Relaxed structures from a DFT study of the threading edge (a-type) dislocation in AlN (P63mc)

They can include metastable forms and reference structures, such as a clean host or a free molecule. Learned potentials proposed many of the starting structures, and made any amorphous part.

A clean dipole's atoms and cell (170 Al and 170 N atoms), relaxed in r2SCAN:
340
Lattice="26.5118 0 0.0037 1.4355 26.9655 0.0026 0 0 4.9783" pbc="T T T"
Al 20.282 21.861 0.013
Al 23.933 21.901 0.023
N 8.756 8.877 1.849
N 5.904 9.081 1.816
N 22.082 16.243 1.844
N 20.768 19.087 1.847
N 19.022 0.169 1.901
N 22.288 0.172 1.901
N 15.739 0.275 1.901
N 25.596 0.287 1.902
N 12.428 0.446 1.901
N 2.433 0.465 1.897
N 9.103 0.62 1.902
N 5.785 0.679 1.905
N 20.647 2.818 1.897
N 17.422 2.863 1.898
N 23.882 2.854 1.898
N 0.655 2.977 1.898
N 14.169 2.982 1.9
N 4.012 3.192 1.891
N 10.867 3.153 1.903
N 7.491 3.351 1.908
N 19.055 5.507 1.893
N 22.215 5.495 1.893
N 15.891 5.591 1.896
N 25.384 5.566 1.894
N 2.06 5.729 1.883
N 12.703 5.736 1.901
N 9.468 5.952 1.909
N 20.625 8.191 1.885
N 23.681 8.22 1.885
N 17.575 8.257 1.887
N 26.71 8.348 1.884
N 14.555 8.398 1.888
N 3.153 8.561 1.868
N 11.59 8.586 1.883
N 19.125 10.936 1.879
N 22.115 10.9 1.877
N 25.094 10.999 1.877
N 16.164 11.088 1.883
N 1.512 11.22 1.875
N 13.227 11.274 1.883
N 10.324 11.498 1.873
N 4.372 11.564 1.862
N 7.392 11.666 1.858
N 20.616 13.601 1.867
N 23.571 13.634 1.867
N 17.689 13.771 1.878
N 26.483 13.872 1.877
N 14.764 13.971 1.883
N 2.87 14.159 1.873
N 11.836 14.161 1.88
N 5.862 14.304 1.872
N 8.878 14.306 1.874
N 19.209 16.429 1.868
N 24.95 16.501 1.87
N 16.305 16.659 1.882
N 1.34 16.787 1.877
N 13.359 16.836 1.884
N 4.324 16.953 1.879
N 7.351 17.009 1.88
N 10.377 16.967 1.882
N 23.371 19.117 1.851
N 17.951 19.323 1.88
N 26.206 19.403 1.88
N 14.981 19.488 1.887
N 2.698 19.579 1.884
N 11.943 19.616 1.888
N 5.772 19.671 1.886
N 8.864 19.682 1.887
Al 22.074 20.655 1.873
N 20.286 21.827 1.911
N 23.916 21.859 1.908
N 16.934 22.031 1.904
N 27.28 22.093 1.904
N 13.678 22.202 1.898
N 4.047 22.263 1.896
N 7.268 22.335 1.895
N 10.467 22.314 1.896
N 22.093 24.447 1.908
N 18.763 24.537 1.908
N 25.438 24.565 1.908
N 15.435 24.721 1.903
N 2.283 24.761 1.9
N 5.605 24.936 1.9
N 12.139 24.891 1.901
N 8.869 24.984 1.901
N 6.196 6.383 2.337
Al 19.027 1.977 2.477
Al 22.27 1.979 2.478
Al 15.772 2.078 2.478
Al 25.545 2.084 2.479
Al 2.353 2.245 2.481
Al 12.484 2.244 2.479
Al 9.149 2.43 2.478
Al 5.781 2.508 2.477
Al 20.633 4.618 2.48
Al 17.455 4.664 2.48
Al 23.817 4.653 2.48
Al 0.496 4.768 2.482
Al 14.261 4.781 2.481
Al 11.027 4.949 2.482
Al 7.711 5.168 2.463
Al 19.083 7.305 2.482
Al 22.165 7.292 2.481
Al 16.019 7.392 2.484
Al 25.24 7.362 2.484
Al 1.764 7.517 2.486
Al 12.994 7.533 2.486
Al 10.035 7.723 2.487
Al 4.75 7.82 2.475
Al 7.254 8.051 2.459
Al 20.613 9.981 2.48
Al 23.634 10.009 2.48
Al 17.604 10.053 2.482
Al 26.627 10.142 2.481
Al 14.635 10.202 2.482
Al 3.06 10.377 2.471
Al 11.697 10.389 2.48
Al 8.804 10.639 2.477
Al 5.909 10.77 2.473
Al 19.113 12.719 2.479
Al 22.104 12.676 2.477
Al 25.089 12.781 2.478
Al 16.17 12.887 2.48
Al 1.507 13.019 2.473
Al 13.241 13.078 2.479
Al 4.4 13.321 2.478
Al 10.317 13.28 2.479
Al 7.374 13.414 2.479
Al 20.604 15.362 2.473
Al 23.58 15.397 2.474
Al 17.693 15.562 2.477
Al 26.482 15.662 2.477
Al 14.778 15.773 2.479
Al 2.876 15.938 2.478
Al 11.832 15.953 2.48
Al 5.852 16.077 2.479
Al 8.856 16.079 2.48
Al 22.081 17.976 2.46
Al 19.297 18.21 2.468
Al 24.865 18.284 2.471
Al 16.413 18.458 2.479
Al 1.247 18.574 2.478
Al 13.425 18.631 2.479
Al 4.26 18.736 2.478
Al 7.323 18.792 2.478
Al 10.388 18.753 2.479
Al 18.528 21.06 2.457
Al 25.676 21.137 2.46
Al 15.247 21.266 2.472
Al 2.461 21.354 2.471
Al 12.042 21.404 2.475
Al 5.68 21.456 2.475
Al 8.864 21.47 2.476
Al 20.409 23.62 2.471
Al 23.788 23.644 2.472
Al 17.051 23.819 2.475
Al 27.164 23.876 2.476
Al 13.748 23.992 2.477
Al 3.982 24.052 2.474
Al 7.248 24.129 2.476
Al 10.486 24.108 2.477
Al 18.796 26.345 2.478
Al 22.091 26.269 2.476
Al 25.397 26.369 2.478
Al 15.483 26.517 2.479
Al 2.228 26.552 2.477
Al 5.584 26.739 2.476
Al 12.169 26.69 2.478
Al 8.871 26.791 2.476
Al 3.573 4.857 2.567
Al 6.231 6.457 4.323
N 7.307 8.015 4.328
N 5.918 10.742 4.329
N 20.595 15.334 4.349
N 22.084 17.915 4.305
N 19.292 18.173 4.345
N 24.87 18.254 4.349
N 19.025 1.995 4.387
N 22.27 1.999 4.388
N 15.771 2.098 4.388
N 25.547 2.112 4.388
N 2.365 2.288 4.388
N 12.485 2.268 4.389
N 5.778 2.543 4.398
N 9.148 2.457 4.395
N 20.632 4.628 4.382
N 17.456 4.673 4.383
N 23.815 4.665 4.382
N 0.503 4.788 4.38
N 14.267 4.791 4.385
N 3.69 4.965 4.356
N 11.038 4.961 4.39
N 7.732 5.179 4.408
N 19.082 7.302 4.375
N 22.162 7.29 4.375
N 16.024 7.384 4.375
N 25.234 7.357 4.374
N 1.748 7.501 4.365
N 13.012 7.518 4.374
N 10.07 7.694 4.369
N 4.71 7.751 4.35
N 17.597 10.038 4.371
N 20.61 9.971 4.369
N 23.636 9.998 4.369
N 26.633 10.126 4.368
N 14.63 10.183 4.373
N 3.067 10.35 4.364
N 11.694 10.366 4.371
N 8.807 10.62 4.352
N 19.101 12.7 4.364
N 22.106 12.661 4.361
N 25.104 12.761 4.363
N 16.157 12.866 4.37
N 1.524 12.998 4.365
N 13.229 13.056 4.372
N 4.415 13.301 4.356
N 10.307 13.262 4.365
N 7.372 13.398 4.354
N 23.595 15.369 4.35
N 17.682 15.538 4.364
N 26.497 15.642 4.366
N 14.769 15.753 4.373
N 2.886 15.923 4.365
N 11.823 15.938 4.372
N 5.855 16.067 4.365
N 8.851 16.069 4.367
N 16.42 18.441 4.375
N 1.242 18.563 4.371
N 13.427 18.622 4.379
N 4.256 18.733 4.374
N 10.386 18.75 4.377
N 7.319 18.791 4.375
N 18.543 21.065 4.4
N 25.667 21.147 4.399
N 15.258 21.274 4.392
N 2.452 21.368 4.389
N 12.045 21.413 4.387
N 5.675 21.469 4.384
N 8.862 21.48 4.384
N 20.412 23.649 4.395
N 23.787 23.68 4.395
N 17.052 23.842 4.393
N 27.164 23.906 4.394
N 13.747 24.014 4.391
N 3.982 24.08 4.389
N 7.247 24.149 4.388
N 10.484 24.128 4.389
N 22.091 26.292 4.395
N 18.795 26.368 4.393
N 25.399 26.398 4.394
N 15.481 26.543 4.392
N 2.232 26.587 4.39
N 12.166 26.717 4.393
N 5.586 26.771 4.393
N 8.869 26.817 4.393
N 22.083 20.727 4.84
Al 4.011 3.252 4.949
Al 2.081 5.734 4.941
Al 19.02 0.192 4.965
Al 22.289 0.198 4.965
Al 15.735 0.3 4.965
Al 25.598 0.318 4.965
Al 2.435 0.502 4.96
Al 12.426 0.473 4.965
Al 9.103 0.645 4.963
Al 5.787 0.704 4.96
Al 20.645 2.835 4.965
Al 17.42 2.88 4.965
Al 23.881 2.875 4.964
Al 0.655 3.003 4.955
Al 14.17 3.002 4.964
Al 10.872 3.175 4.962
Al 7.5 3.381 4.959
Al 19.055 5.514 4.965
Al 22.211 5.504 4.965
Al 15.896 5.597 4.964
Al 25.38 5.575 4.962
Al 12.716 5.741 4.96
Al 9.488 5.959 4.953
Al 20.623 8.188 4.968
Al 23.679 8.216 4.968
Al 17.573 8.25 4.968
Al 26.709 8.341 4.968
Al 14.558 8.385 4.968
Al 3.164 8.539 4.955
Al 11.6 8.565 4.969
Al 8.762 8.854 4.959
Al 5.921 9.02 4.952
Al 19.118 10.923 4.969
Al 22.115 10.889 4.969
Al 25.103 10.986 4.97
Al 16.154 11.07 4.969
Al 1.527 11.2 4.963
Al 13.218 11.253 4.969
Al 4.396 11.533 4.961
Al 10.315 11.478 4.967
Al 7.386 11.639 4.961
Al 20.611 13.582 4.968
Al 23.581 13.615 4.969
Al 17.678 13.749 4.968
Al 14.751 13.948 4.969
Al 26.499 13.85 4.967
Al 2.89 14.137 4.965
Al 11.823 14.141 4.969
Al 5.867 14.289 4.964
Al 8.869 14.288 4.967
Al 22.085 16.213 4.963
Al 19.207 16.399 4.966
Al 24.956 16.474 4.967
Al 16.301 16.637 4.97
Al 1.348 16.767 4.968
Al 13.353 16.819 4.972
Al 4.326 16.941 4.969
Al 7.348 17.001 4.969
Al 10.37 16.955 4.971
Al 20.801 18.999 4.98
Al 23.335 19.041 4.978
Al 17.984 19.295 4.977
Al 26.179 19.381 4.98
Al 14.996 19.477 4.976
Al 2.685 19.574 4.973
Al 11.945 19.612 4.973
Al 5.765 19.672 4.971
Al 8.862 19.682 4.971
Al 16.939 22.049 4.975
Al 27.276 22.117 4.976
Al 13.681 22.216 4.971
Al 4.044 22.281 4.969
Al 7.266 22.349 4.968
Al 10.466 22.325 4.969
Al 22.094 24.475 4.97
Al 18.759 24.563 4.971
Al 25.443 24.596 4.972
Al 15.433 24.746 4.97
Al 2.284 24.792 4.967
Al 12.137 24.913 4.969
Al 5.607 24.96 4.966
Al 8.868 25.003 4.967

A clean dipole's atoms and cell (170 Al and 170 N atoms), relaxed in r2SCAN:
340
Lattice="26.455 0 0.0002 1.634 26.9606 0 0 0 4.9783" pbc="T T T"
Al 20.371 21.896 0.015
Al 24.006 21.874 0.011
N 8.991 9.047 1.812
N 22.208 16.241 1.84
N 20.909 19.109 1.846
N 23.51 19.097 1.844
N 18.932 0.203 1.9
N 22.201 0.176 1.899
N 15.632 0.343 1.901
N 25.497 0.264 1.899
N 2.368 0.421 1.898
N 12.307 0.538 1.901
N 5.696 0.585 1.9
N 9.001 0.653 1.902
N 20.583 2.831 1.895
N 23.822 2.844 1.896
N 0.638 2.94 1.897
N 17.338 2.902 1.897
N 3.955 3.102 1.899
N 14.047 3.059 1.9
N 7.32 3.297 1.901
N 10.69 3.277 1.902
N 19.023 5.522 1.893
N 22.204 5.488 1.891
N 25.394 5.533 1.893
N 15.821 5.635 1.898
N 2.161 5.655 1.898
N 12.551 5.843 1.907
N 5.45 5.869 1.907
N 20.675 8.192 1.883
N 23.741 8.193 1.883
N 17.631 8.285 1.884
N 26.794 8.29 1.884
N 3.334 8.477 1.88
N 14.644 8.464 1.882
N 11.773 8.742 1.855
N 6.205 8.762 1.852
N 22.209 10.888 1.874
N 19.226 10.956 1.875
N 25.194 10.954 1.875
N 1.684 11.142 1.877
N 16.286 11.141 1.878
N 4.589 11.386 1.871
N 13.384 11.377 1.872
N 7.493 11.619 1.856
N 10.486 11.614 1.857
N 20.734 13.611 1.864
N 23.684 13.607 1.864
N 17.821 13.814 1.875
N 26.6 13.806 1.874
N 3.056 14.043 1.876
N 14.912 14.044 1.877
N 5.991 14.243 1.871
N 11.983 14.241 1.871
N 8.989 14.311 1.869
N 19.344 16.467 1.866
N 25.074 16.451 1.864
N 1.517 16.704 1.877
N 16.447 16.716 1.878
N 4.468 16.889 1.877
N 13.501 16.896 1.878
N 7.474 16.986 1.877
N 10.5 16.988 1.877
N 26.326 19.35 1.875
N 18.086 19.372 1.877
N 2.847 19.52 1.881
N 15.114 19.541 1.882
N 5.902 19.632 1.883
N 12.069 19.644 1.883
N 8.988 19.676 1.883
Al 22.208 20.658 1.87
N 23.998 21.84 1.906
N 20.385 21.859 1.905
N 27.356 22.047 1.899
N 17.042 22.087 1.9
N 4.169 22.208 1.893
N 13.794 22.246 1.894
N 7.389 22.304 1.892
N 10.589 22.318 1.892
N 22.194 24.46 1.904
N 25.527 24.542 1.903
N 18.862 24.587 1.904
N 2.413 24.715 1.898
N 15.533 24.788 1.9
N 5.72 24.871 1.896
N 12.249 24.929 1.898
N 8.992 24.956 1.897
N 8.994 6.231 2.345
Al 18.948 2.011 2.475
Al 22.202 1.983 2.475
Al 15.665 2.148 2.476
Al 25.474 2.063 2.476
Al 2.326 2.215 2.477
Al 12.339 2.346 2.478
Al 5.664 2.389 2.478
Al 9.002 2.471 2.476
Al 20.605 4.629 2.477
Al 23.807 4.642 2.477
Al 0.575 4.734 2.479
Al 17.398 4.701 2.478
Al 3.845 4.891 2.482
Al 14.149 4.855 2.482
Al 7.189 5.085 2.5
Al 10.824 5.064 2.504
Al 19.122 7.319 2.48
Al 22.208 7.284 2.479
Al 25.298 7.328 2.481
Al 1.908 7.448 2.483
Al 16.068 7.43 2.483
Al 4.902 7.636 2.485
Al 13.08 7.615 2.486
Al 7.72 7.947 2.486
Al 10.252 7.932 2.485
Al 20.699 9.982 2.478
Al 23.72 9.983 2.478
Al 17.701 10.081 2.479
Al 26.722 10.085 2.479
Al 3.219 10.276 2.478
Al 14.755 10.266 2.478
Al 6.118 10.537 2.473
Al 11.856 10.522 2.473
Al 8.989 10.75 2.47
Al 19.226 12.739 2.476
Al 22.208 12.665 2.474
Al 25.193 12.736 2.475
Al 1.67 12.938 2.475
Al 16.299 12.939 2.476
Al 4.583 13.174 2.475
Al 13.389 13.168 2.475
Al 7.505 13.372 2.476
Al 10.47 13.368 2.476
Al 20.722 15.375 2.47
Al 23.692 15.369 2.47
Al 17.825 15.607 2.474
Al 26.594 15.596 2.474
Al 3.047 15.836 2.476
Al 14.92 15.839 2.476
Al 5.995 16.018 2.477
Al 11.977 16.018 2.477
Al 8.987 16.082 2.477
Al 22.206 17.975 2.456
Al 24.986 18.232 2.465
Al 19.428 18.252 2.466
Al 1.413 18.498 2.476
Al 16.547 18.513 2.477
Al 4.405 18.675 2.476
Al 13.562 18.683 2.477
Al 7.455 18.768 2.476
Al 10.52 18.771 2.476
Al 18.634 21.112 2.454
Al 25.758 21.084 2.454
Al 2.59 21.293 2.468
Al 15.364 21.317 2.469
Al 5.806 21.415 2.472
Al 12.168 21.429 2.473
Al 8.991 21.461 2.473
Al 23.877 23.631 2.467
Al 20.505 23.651 2.466
Al 27.242 23.831 2.471
Al 17.149 23.877 2.471
Al 4.102 23.994 2.473
Al 13.858 24.037 2.473
Al 7.372 24.094 2.474
Al 10.612 24.11 2.474
Al 22.195 26.284 2.472
Al 25.498 26.348 2.473
Al 18.892 26.397 2.473
Al 2.37 26.508 2.475
Al 15.568 26.59 2.474
Al 5.695 26.667 2.474
Al 12.266 26.732 2.474
Al 8.993 26.758 2.474
N 7.686 7.862 4.333
N 10.287 7.851 4.335
N 8.988 10.719 4.329
N 20.71 15.346 4.346
N 23.703 15.34 4.346
N 22.205 17.912 4.302
N 19.423 18.218 4.344
N 24.991 18.197 4.341
N 18.947 2.031 4.387
N 22.204 2.003 4.386
N 25.476 2.088 4.386
N 2.328 2.244 4.387
N 15.663 2.171 4.389
N 5.668 2.417 4.392
N 12.333 2.373 4.393
N 9.002 2.499 4.393
N 20.607 4.641 4.381
N 17.402 4.714 4.383
N 23.806 4.656 4.381
N 0.572 4.751 4.382
N 3.84 4.912 4.388
N 14.153 4.873 4.389
N 7.197 5.12 4.395
N 10.81 5.101 4.394
Al 8.989 6.301 4.359
N 19.127 7.316 4.373
N 22.208 7.284 4.372
N 25.294 7.327 4.372
N 1.894 7.439 4.371
N 16.082 7.419 4.372
N 4.87 7.61 4.364
N 13.11 7.588 4.366
N 20.696 9.972 4.366
N 23.722 9.974 4.366
N 17.696 10.064 4.367
N 26.728 10.07 4.367
N 14.749 10.244 4.367
N 3.224 10.255 4.366
N 6.122 10.508 4.353
N 11.852 10.493 4.355
N 22.208 12.649 4.358
N 19.213 12.719 4.361
N 25.205 12.717 4.36
N 1.685 12.917 4.365
N 16.284 12.916 4.366
N 13.375 13.146 4.364
N 4.596 13.153 4.363
N 10.462 13.349 4.353
N 7.512 13.353 4.353
N 17.812 15.583 4.362
N 26.607 15.573 4.36
N 3.057 15.817 4.367
N 14.91 15.819 4.367
N 6.002 16.005 4.364
N 11.97 16.004 4.365
N 8.987 16.072 4.363
N 1.407 18.482 4.37
N 16.553 18.496 4.371
N 4.403 18.669 4.373
N 13.565 18.675 4.373
N 7.455 18.766 4.372
N 10.521 18.768 4.372
N 18.644 21.117 4.396
N 25.745 21.091 4.396
N 2.579 21.304 4.387
N 15.375 21.325 4.388
N 5.802 21.427 4.382
N 12.173 21.438 4.382
N 8.992 21.472 4.381
N 20.505 23.683 4.391
N 23.875 23.662 4.391
N 17.149 23.901 4.39
N 27.241 23.858 4.389
N 4.102 24.019 4.386
N 7.374 24.115 4.385
N 10.613 24.129 4.385
N 13.858 24.058 4.387
N 22.195 26.306 4.391
N 18.889 26.422 4.39
N 25.499 26.374 4.389
N 2.373 26.539 4.387
N 15.563 26.617 4.39
N 5.699 26.696 4.388
N 8.995 26.783 4.388
N 12.264 26.757 4.389
N 22.203 20.728 4.834
Al 12.562 5.848 4.944
Al 5.437 5.875 4.943
Al 8.99 8.985 4.945
Al 18.929 0.227 4.963
Al 22.202 0.201 4.963
Al 25.5 0.293 4.964
Al 15.628 0.37 4.963
Al 2.37 0.452 4.964
Al 5.698 0.611 4.962
Al 12.303 0.563 4.962
Al 9 0.676 4.961
Al 20.583 2.849 4.963
Al 17.338 2.923 4.963
Al 23.823 2.865 4.963
Al 0.638 2.965 4.962
Al 3.953 3.128 4.96
Al 14.046 3.083 4.96
Al 7.318 3.328 4.956
Al 10.691 3.309 4.956
Al 19.027 5.531 4.962
Al 22.204 5.498 4.963
Al 25.39 5.545 4.962
Al 15.831 5.643 4.958
Al 2.151 5.667 4.957
Al 20.676 8.189 4.965
Al 23.741 8.191 4.965
Al 17.634 8.277 4.966
Al 26.791 8.284 4.965
Al 14.65 8.447 4.966
Al 3.328 8.462 4.965
Al 6.21 8.727 4.954
Al 11.769 8.708 4.955
Al 19.219 10.942 4.967
Al 22.209 10.877 4.966
Al 25.201 10.941 4.966
Al 1.694 11.123 4.965
Al 16.276 11.121 4.965
Al 4.602 11.364 4.963
Al 13.372 11.354 4.963
Al 7.504 11.591 4.959
Al 10.474 11.585 4.959
Al 20.726 13.591 4.965
Al 23.691 13.587 4.965
Al 17.808 13.792 4.964
Al 26.613 13.785 4.964
Al 3.071 14.021 4.965
Al 14.897 14.021 4.965
Al 6.004 14.223 4.964
Al 11.97 14.221 4.965
Al 8.988 14.295 4.963
Al 22.208 16.209 4.96
Al 19.34 16.438 4.963
Al 25.078 16.423 4.962
Al 1.522 16.683 4.967
Al 16.441 16.694 4.967
Al 4.474 16.875 4.968
Al 13.495 16.879 4.969
Al 7.477 16.977 4.967
Al 10.497 16.978 4.967
Al 20.945 19.028 4.974
Al 23.476 19.012 4.975
Al 18.116 19.345 4.975
Al 26.295 19.323 4.974
Al 2.833 19.512 4.972
Al 15.128 19.53 4.972
Al 5.898 19.631 4.97
Al 12.074 19.641 4.97
Al 8.988 19.676 4.968
Al 17.046 22.105 4.971
Al 27.351 22.068 4.971
Al 4.165 22.225 4.968
Al 7.389 22.318 4.966
Al 10.591 22.33 4.966
Al 13.798 22.258 4.967
Al 22.193 24.488 4.965
Al 18.856 24.614 4.967
Al 25.531 24.571 4.967
Al 2.414 24.745 4.966
Al 15.53 24.812 4.965
Al 5.721 24.896 4.965
Al 12.248 24.949 4.964
Al 8.993 24.977 4.964
